Relaxed structures: Sn(100) on Ga2O3(010) (β-gallia structure)

The metal film is strained to fit the substrate, and the learned potential PET-MAD placed it. DFT then relaxed the substrate's upper half and the film's two nearest planes, with the rest of the film rigid.

The strained film alone (56 Sn atoms), relaxed in r2SCAN+rVV10:
56
Lattice="2.7359 -11.2608 0 10.8343 5.6304 0 0 0 29.8822" pbc="T T F"
Sn 9.533 4.858 15.191
Sn 10.134 -4.129 15.444
Sn 8.086 -1.94 15.364
Sn 5.493 -3.454 15.677
Sn 0.878 -2.993 15.706
Sn 3.294 -1.173 15.704
Sn 3.616 -9.986 15.759
Sn 3.053 -5.201 15.755
Sn 12.308 -2.117 15.813
Sn 5.002 1.239 15.805
Sn 7.531 2.718 15.777
Sn 5.631 -7.824 15.857
Sn 9.616 0.547 15.937
Sn 7.687 -5.735 15.976
Sn 10.172 4.3 18.124
Sn 9.179 -7.261 18.343
Sn 4.176 -6.382 18.309
Sn 10.671 -4.648 18.327
Sn 8.449 -2.333 18.272
Sn 11.07 -0.852 18.308
Sn 2.088 -0.064 18.31
Sn 2.527 -8.912 18.429
Sn 1.863 -3.96 18.376
Sn 4.481 -2.43 18.353
Sn 6.149 0.052 18.377
Sn 6.639 -8.899 18.471
Sn 6.628 -4.663 18.511
Sn 8.636 1.721 18.529
Sn 3.197 -9.546 21.254
Sn 5.905 -8.138 21.254
Sn 3.576 -5.725 21.254
Sn 7.449 -5.524 21.254
Sn 10.158 -4.116 21.254
Sn 1.247 -3.312 21.254
Sn 5.12 -3.111 21.254
Sn 7.828 -1.703 21.254
Sn 11.702 -1.502 21.254
Sn 2.79 -0.698 21.254
Sn 5.499 0.71 21.254
Sn 9.372 0.911 21.254
Sn 7.043 3.324 21.254
Sn 9.751 4.731 21.254
Sn 2.615 -8.942 24.187
Sn 6.488 -8.741 24.187
Sn 9.196 -7.334 24.187
Sn 4.158 -6.328 24.187
Sn 6.867 -4.921 24.187
Sn 10.74 -4.72 24.187
Sn 1.829 -3.915 24.187
Sn 4.537 -2.508 24.187
Sn 8.411 -2.307 24.187
Sn 11.119 -0.899 24.187
Sn 2.208 -0.095 24.187
Sn 6.081 0.106 24.187
Sn 8.79 1.514 24.187
Sn 10.334 4.128 24.187

The substrate's slab alone (48 Ga and 72 O atoms), relaxed in r2SCAN+rVV10:
120
Lattice="2.7359 -11.2608 0 10.8343 5.6304 0 0 0 29.8822" pbc="T T F"
O 1.766 -7.044 5.524
O 5.247 -6.209 5.501
O 9.691 -5.056 5.5
O 13.173 -4.218 5.524
O 0.398 -1.414 5.524
O 3.88 -0.578 5.501
O 8.323 0.575 5.5
O 11.805 1.412 5.524
O 6.191 -8.68 5.566
O 4.823 -3.049 5.566
O 8.747 -2.587 5.566
O 7.379 3.044 5.566
Ga 9.238 -6.752 5.843
Ga 3.448 -6.577 5.85
Ga 11.491 -4.686 5.849
Ga 5.703 -4.513 5.842
Ga 7.87 -1.121 5.843
Ga 2.08 -0.947 5.85
Ga 10.123 0.945 5.849
Ga 4.335 1.117 5.842
Ga 3.334 -9.616 7.02
Ga 1.966 -3.985 7.02
Ga 11.605 -1.646 7.02
Ga 10.237 3.984 7.02
Ga 6.022 -7.596 7.067
O 7.877 -6.928 7.073
O 7.062 -4.335 7.074
Ga 8.917 -3.667 7.068
Ga 4.654 -1.966 7.067
O 6.509 -1.298 7.073
O 5.694 1.295 7.074
Ga 7.549 1.963 7.068
O 4.016 -7.862 7.177
O 11.614 -6.031 7.186
O 3.324 -5.231 7.186
O 10.923 -3.4 7.177
O 2.648 -2.232 7.177
O 10.246 -0.401 7.186
O 1.956 0.399 7.186
O 9.555 2.23 7.177
O 2.425 -9.801 8.649
O 6.211 -8.763 8.649
Ga 8.857 -6.78 8.649
Ga 3.52 -6.505 8.649
O 5.509 -6.252 8.649
O 9.429 -5.008 8.649
Ga 11.418 -4.756 8.649
Ga 6.082 -4.481 8.649
O 1.057 -4.171 8.649
O 4.843 -3.133 8.649
O 8.727 -2.498 8.649
O 12.513 -1.46 8.649
Ga 7.489 -1.15 8.649
Ga 2.152 -0.875 8.649
O 4.141 -0.622 8.649
O 8.061 0.622 8.649
Ga 10.05 0.875 8.649
Ga 4.714 1.15 8.649
O 7.359 3.133 8.649
O 11.145 4.171 8.649
Ga 3.424 -9.602 10.142
Ga 5.997 -7.569 10.109
Ga 2.056 -3.972 10.142
Ga 8.941 -3.692 10.11
Ga 4.629 -1.939 10.109
Ga 11.516 -1.661 10.142
Ga 7.573 1.939 10.11
Ga 10.148 3.969 10.142
O 4.009 -7.829 10.19
O 7.834 -6.991 10.161
O 11.693 -5.901 10.191
O 3.244 -5.361 10.191
O 7.104 -4.271 10.161
O 10.928 -3.433 10.19
O 2.641 -2.199 10.19
O 6.466 -1.361 10.161
O 10.325 -0.27 10.191
O 1.877 0.269 10.191
O 5.736 1.36 10.161
O 9.56 2.198 10.19
O 6.197 -8.842 11.593
O 5.505 -6.208 11.609
O 9.433 -5.055 11.61
O 4.829 -3.212 11.593
O 8.741 -2.42 11.594
O 4.137 -0.577 11.609
O 8.065 0.575 11.61
O 7.373 3.21 11.594
O 2.464 -9.735 11.739
O 1.096 -4.104 11.739
O 12.473 -1.528 11.741
O 11.105 4.102 11.741
Ga 8.757 -6.803 11.785
Ga 3.494 -6.507 11.776
Ga 11.443 -4.757 11.776
Ga 6.18 -4.46 11.786
Ga 7.389 -1.172 11.785
Ga 2.127 -0.876 11.776
Ga 10.075 0.873 11.776
Ga 4.812 1.171 11.786
Ga 6.079 -7.494 12.923
Ga 8.858 -3.769 12.923
Ga 4.711 -1.863 12.923
Ga 7.49 1.861 12.923
Ga 3.833 -9.562 12.951
Ga 2.465 -3.932 12.951
Ga 11.103 -1.701 12.951
Ga 9.735 3.93 12.951
O 4.277 -7.859 13.281
O 7.757 -7.034 13.276
O 11.595 -5.872 13.257
O 3.343 -5.391 13.257
O 7.18 -4.227 13.276
O 10.659 -3.404 13.282
O 2.91 -2.229 13.281
O 6.389 -1.404 13.276
O 10.228 -0.242 13.257
O 1.975 0.24 13.257
O 5.812 1.404 13.276
O 9.291 2.227 13.282

The strained film alone (56 Sn atoms), relaxed in r2SCAN+rVV10:
56
Lattice="2.7359 -11.2608 0 10.8343 5.6304 0 0 0 29.8822" pbc="T T F"
Sn 4.22 -9.412 15.955
Sn 1.891 -6.999 15.955
Sn 5.901 -6.931 15.957
Sn 8.473 -5.39 15.955
Sn 12.483 -5.322 15.957
Sn 3.572 -4.518 15.957
Sn 6.143 -2.977 15.955
Sn 10.153 -2.909 15.957
Sn 1.242 -2.105 15.957
Sn 3.813 -0.564 15.955
Sn 7.824 -0.496 15.957
Sn 10.395 1.044 15.955
Sn 5.495 1.917 15.957
Sn 8.066 3.457 15.955
Sn 3.085 -8.237 18.564
Sn 7.037 -8.109 18.567
Sn 9.667 -6.628 18.564
Sn 4.707 -5.696 18.567
Sn 7.338 -4.215 18.564
Sn 11.289 -4.087 18.567
Sn 2.378 -3.283 18.567
Sn 5.008 -1.802 18.564
Sn 8.96 -1.674 18.567
Sn 11.59 -0.194 18.564
Sn 2.679 0.611 18.564
Sn 6.63 0.739 18.567
Sn 9.261 2.219 18.564
Sn 10.883 4.76 18.567
Sn 3.704 -8.871 21.48
Sn 6.413 -7.463 21.48
Sn 10.286 -7.262 21.48
Sn 12.995 -5.855 21.48
Sn 4.083 -5.05 21.48
Sn 7.957 -4.849 21.48
Sn 10.665 -3.442 21.48
Sn 1.754 -2.637 21.48
Sn 5.627 -2.436 21.48
Sn 8.336 -1.029 21.48
Sn 12.209 -0.828 21.48
Sn 3.298 -0.023 21.48
Sn 6.006 1.384 21.48
Sn 9.879 1.585 21.48
Sn 3.122 -8.268 24.413
Sn 6.995 -8.067 24.413
Sn 9.704 -6.659 24.413
Sn 4.666 -5.654 24.413
Sn 7.374 -4.246 24.413
Sn 11.248 -4.045 24.413
Sn 2.336 -3.241 24.413
Sn 5.045 -1.833 24.413
Sn 8.918 -1.632 24.413
Sn 11.627 -0.224 24.413
Sn 2.715 0.58 24.413
Sn 6.589 0.781 24.413
Sn 9.297 2.189 24.413
Sn 10.841 4.803 24.413
